Relaxed surfaces of Sc7As3S6 (P-31m)

Miller indices refer to the conventional cell with roughly a = 6.5 Å, c = 9.1 Å. A slab's termination, or an adsorbate's site, needn't be the most stable one. Unless it was free, the lattice is the bulk crystal's, which may come from another functional.

A (2-1-12) slab (12 As, 24 S and 28 Sc atoms), relaxed in r2SCAN:
64
Lattice="11.2437 0 0 0 11.3168 0 0 0 23.0238" pbc="T T F"
S 5.499 1.752 7.3
S 5.499 9.564 7.3
As 1.834 1.894 7.408
As 1.872 5.658 7.369
As 1.834 9.423 7.408
S 9.313 1.783 7.521
S 9.488 5.658 7.497
S 9.313 9.534 7.521
Sc 11.166 3.803 7.594
S 5.452 5.658 7.632
Sc 11.166 7.514 7.594
Sc 3.76 0 7.73
Sc 7.235 0 7.695
Sc 11.166 0 7.658
Sc 3.833 3.731 7.676
Sc 3.833 7.586 7.676
Sc 9.195 5.658 10.006
Sc 9.178 1.912 10.082
Sc 5.57 5.658 10.115
Sc 9.178 9.405 10.082
S 7.451 0 10.176
As 11.143 0 10.248
Sc 1.89 1.887 10.22
S 3.681 3.824 10.154
S 7.41 3.831 10.236
As 11.175 3.77 10.215
Sc 1.904 5.658 10.192
S 3.681 7.493 10.154
S 7.41 7.486 10.236
As 11.175 7.546 10.215
Sc 1.89 9.43 10.22
S 3.613 0 10.26
Sc 7.295 0 12.831
S 1.789 1.828 12.787
As 9.267 1.888 12.809
Sc 7.309 3.771 12.804
S 1.747 5.658 12.848
S 5.586 5.658 12.763
As 9.299 5.658 12.776
Sc 7.309 7.546 12.804
As 9.267 9.429 12.809
S 1.789 9.489 12.787
Sc 3.628 0 12.909
S 5.518 1.835 12.87
Sc 0.021 3.747 12.942
Sc 0.021 7.57 12.942
S 5.518 9.482 12.87
Sc 0.004 0 13.018
Sc 5.366 1.927 15.348
Sc 1.963 5.658 15.329
Sc 5.439 5.658 15.294
Sc 5.366 9.39 15.348
S 3.747 0 15.391
Sc 9.276 1.856 15.43
Sc 9.277 5.658 15.366
Sc 9.276 9.461 15.43
S 10.955 0 15.526
S 11.129 3.876 15.502
S 11.129 7.441 15.502
As 7.365 3.765 15.616
As 7.365 7.552 15.616
As 7.326 0 15.655
S 3.7 3.906 15.723
S 3.7 7.411 15.723

A (0001) slab (12 As, 24 S and 28 Sc atoms), relaxed in r2SCAN:
64
Lattice="6.5338 0 0 0 11.3168 0 0 0 33.2009" pbc="T T F"
Sc 0.034 0 7.919
S 5.472 1.812 8.931
S 5.472 9.505 8.931
S 2.139 0 8.961
S 2.17 3.734 9.019
S 5.425 5.658 8.991
S 2.17 7.582 9.019
Sc 1.073 5.658 10.244
Sc 4.305 3.868 10.306
Sc 4.305 7.448 10.306
Sc 4.374 0 10.521
Sc 1.139 1.994 10.456
Sc 1.139 9.323 10.456
As 0.014 0 12.04
As 3.292 1.895 12.029
As 6.51 3.785 12.024
As 3.253 5.658 12.012
As 6.51 7.532 12.024
As 3.292 9.421 12.029
Sc 2.205 0 13.686
Sc 5.458 1.909 13.676
Sc 2.156 3.779 13.661
Sc 5.437 5.658 13.654
Sc 2.156 7.538 13.661
Sc 5.458 9.408 13.676
S 1.152 5.658 15.049
S 4.452 0 15.08
S 1.068 1.815 15.067
S 4.296 3.838 15.06
S 4.296 7.479 15.06
S 1.068 9.502 15.067
Sc -0.001 0 16.603
Sc 3.267 5.658 16.598
S 5.505 1.821 18.141
S 2.199 3.844 18.134
S 5.349 5.658 18.121
S 2.199 7.473 18.134
S 5.505 9.496 18.141
S 2.115 0 18.152
Sc 4.364 0 19.547
Sc 1.111 1.88 19.539
Sc 4.343 3.75 19.525
Sc 1.062 5.658 19.515
Sc 4.343 7.567 19.525
Sc 1.111 9.437 19.539
As 0.014 0 21.188
As 3.291 1.873 21.177
As 6.509 3.763 21.172
As 3.253 5.658 21.161
As 6.509 7.554 21.172
As 3.291 9.444 21.177
Sc 2.128 3.664 22.745
Sc 5.426 5.658 22.68
Sc 2.128 7.652 22.745
Sc 5.496 1.79 22.895
Sc 5.496 9.527 22.895
Sc 2.194 0 22.957
S 4.376 0 24.209
S 1.096 1.924 24.182
S 1.128 5.658 24.24
S 1.096 9.393 24.182
S 4.329 3.847 24.27
S 4.329 7.47 24.27
Sc 3.233 5.658 25.282

A (5-1-42) slab (27 As, 54 S and 63 Sc atoms), relaxed in r2SCAN:
144
Lattice="15.9528 0 0 7.8213 17.7888 0 0 0 26.8956" pbc="T T F"
As 2.602 2.162 7.378
S 13.485 1.978 7.559
S 7.746 2.252 7.582
Sc 5.257 2.135 7.747
Sc 15.954 1.936 7.793
As 13.227 5.854 8.507
S 8.155 5.73 8.647
As 13.161 17.573 8.643
S 18.462 17.583 8.604
S 18.298 5.893 8.724
Sc 8.1 0.095 8.842
Sc 10.612 5.636 8.875
Sc 15.842 5.825 8.949
S 7.799 17.576 8.889
Sc 10.471 17.651 8.884
Sc 20.957 17.692 8.946
S 20.927 15.278 9.564
Sc 13.194 3.386 9.707
As 7.871 9.47 9.651
S 5.282 3.429 9.847
Sc 7.913 3.513 9.782
Sc 2.659 3.604 9.766
S 18.723 9.31 9.813
As 15.8 15.382 9.804
As 15.894 3.432 9.927
S 10.572 3.456 9.942
S 12.949 9.525 9.89
S 10.61 15.409 9.944
Sc 5.244 9.264 10.019
Sc 10.474 9.458 10.103
Sc 13.1 15.376 10.078
Sc 18.482 15.568 10.064
Sc 7.839 6.993 10.85
Sc 13.255 7.202 10.93
S 5.212 7.045 11.049
Sc 18.52 7.061 10.962
As 18.491 13.037 10.95
S 13.298 1.143 11.088
S 7.914 1.188 11.07
As 10.55 7.035 11.051
S 15.877 7.02 11.07
S 13.244 13.012 11.1
Sc 15.821 13.081 11.118
Sc 21.204 13.326 11.13
Sc 15.875 0.965 11.22
As 2.639 1.162 11.163
Sc 5.353 1.248 11.237
S 7.719 13.126 11.155
Sc 18.421 10.555 11.992
S 7.957 4.718 12.143
Sc 13.178 10.635 12.129
As 5.177 10.694 12.147
Sc 7.864 10.813 12.079
S 2.543 4.703 12.151
As 13.227 4.697 12.231
S 10.523 10.595 12.24
S 15.772 10.731 12.161
Sc 10.418 16.436 12.241
Sc 10.51 4.523 12.326
Sc 15.843 16.697 12.326
Sc 15.951 4.786 12.427
S 7.867 16.551 12.426
As 13.139 16.605 12.393
S 18.4 16.598 12.39
S 13.138 8.29 13.294
S 18.545 8.288 13.31
Sc 13.197 2.261 13.394
Sc 5.147 8.107 13.408
As 7.864 8.257 13.364
Sc 7.821 14.189 13.448
As 15.798 14.189 13.448
S 21.133 14.207 13.44
Sc 18.537 14.273 13.43
As 15.91 2.332 13.532
Sc 2.675 2.482 13.488
Sc 10.577 8.328 13.502
Sc 13.058 14.105 13.466
S 10.462 14.171 13.455
S 5.229 2.301 13.585
S 10.636 2.299 13.601
Sc 7.823 5.804 14.469
S 7.775 11.827 14.47
S 13.195 11.78 14.506
As 18.456 11.773 14.503
Sc 13.264 6.067 14.57
Sc 15.753 11.681 14.569
S 5.279 5.887 14.745
As 10.547 5.892 14.664
Sc 21.178 11.942 14.655
S 15.823 17.647 14.735
As 10.466 17.684 14.748
S 21.072 17.783 14.656
S 15.817 5.871 14.752
Sc 7.778 17.565 14.817
Sc 18.418 17.743 14.767
Sc 5.353 0.034 14.903
Sc 18.421 9.341 15.659
As 5.183 9.428 15.733
Sc 7.899 9.625 15.675
S 7.923 15.252 15.74
S 2.61 3.545 15.847
S 7.897 3.569 15.826
As 13.224 3.554 15.845
S 10.476 9.447 15.807
S 15.86 9.401 15.826
Sc 10.392 15.052 15.766
Sc 15.774 15.297 15.778
S 18.351 15.367 15.796
Sc 5.255 3.528 15.934
As 13.105 15.341 15.945
Sc 10.519 3.387 15.966
Sc 15.936 3.596 16.045
Sc 13.3 1.131 16.792
Sc 13.114 12.81 16.832
Sc 18.495 13.002 16.817
Sc 2.577 1.325 16.876
S 10.825 1.065 17.006
S 13.202 7.134 16.954
As 7.88 7.157 16.969
S 18.492 7.161 17.048
S 20.986 12.969 16.952
S 5.051 1.279 17.082
Sc 5.162 6.985 17.129
Sc 15.861 7.076 17.114
As 15.795 12.996 17.091
As 15.903 1.12 17.244
Sc 10.58 7.203 17.189
S 10.669 13.1 17.331
Sc 7.932 4.764 17.947
Sc 10.638 10.686 17.949
Sc 13.162 4.953 18.021
Sc 5.171 10.727 18.012
S 7.844 10.802 18.006
Sc 15.675 10.494 18.053
S 5.476 4.696 18.171
S 15.62 4.859 18.248
S 13.133 10.795 18.291
As 18.434 10.805 18.253
As 10.547 4.735 18.389
Sc 18.517 8.454 19.148
Sc 7.82 8.654 19.102
S 16.029 8.338 19.313
S 10.289 8.611 19.336
As 5.22 8.427 19.518

A (2-1-11) slab (12 As, 24 S and 28 Sc atoms), relaxed in r2SCAN with the first 25 atoms held:
64
Lattice="11.2437 0 0 5.5485 9.7793 0 0 0 27.2068" pbc="T T F"
S 14.252 6.197 11.469
S 12.423 9.338 11.469
S 4.907 2.858 11.581
Sc 4.431 0.39 12.059
Sc 2.526 3.661 12.059
Sc 11.871 6.914 12.07
As 1.825 1.063 12.536
As 11.17 4.323 12.536
As 9.272 7.582 12.536
Sc 10.463 1.735 13.013
Sc 8.571 4.991 13.003
Sc 6.672 8.244 13.013
S 15.535 9.047 13.492
S 8.019 2.567 13.603
S 6.19 5.708 13.603
Sc 5.548 3.231 14.075
S 4.907 0.754 14.546
S 3.078 3.896 14.546
S 12.354 7.195 14.658
Sc 2.526 1.471 15.147
Sc 11.878 4.727 15.136
Sc 9.973 7.998 15.136
As 11.17 2.14 15.613
As 9.272 5.4 15.613
As 7.374 8.66 15.613
S 8.067 6.214 7.456
S 4.585 4.793 8.14
S 6.599 1.83 8.26
Sc 6.946 4.336 8.325
S 14.192 8.284 8.547
Sc 4.33 2.481 9.099
Sc 13.74 5.855 9.069
Sc 11.893 9.163 9.052
As 13.002 3.221 9.395
As 11.18 6.498 9.383
As 9.24 9.712 9.366
Sc 8.57 7.083 9.667
Sc 1.227 0.691 10.045
Sc 10.574 3.986 10.019
S 10.025 1.402 10.504
S 8.117 4.641 10.524
S 6.132 8.028 10.518
Sc 14.922 8.689 10.881
Sc 15.999 9.345 16.003
Sc 8.595 2.786 16.073
Sc 6.657 6.072 16.115
S 6.194 3.584 16.575
S 8.083 0.281 16.691
S 4.235 6.931 16.673
Sc 12.966 7.576 17.219
S 2.966 1.691 17.676
S 12.316 5.095 17.676
S 10.461 8.19 17.706
Sc 11.91 2.539 18.072
Sc 9.846 5.743 18.095
Sc 8.014 9.074 18.103
As 9.404 3.206 18.748
As 11.242 0.091 18.859
As 7.291 6.422 18.899
Sc 6.906 3.718 18.987
Sc 4.835 7.462 19.002
Sc 8.51 0.652 19.149
S 13.74 7.929 19.605
S 6.521 1.674 20.101
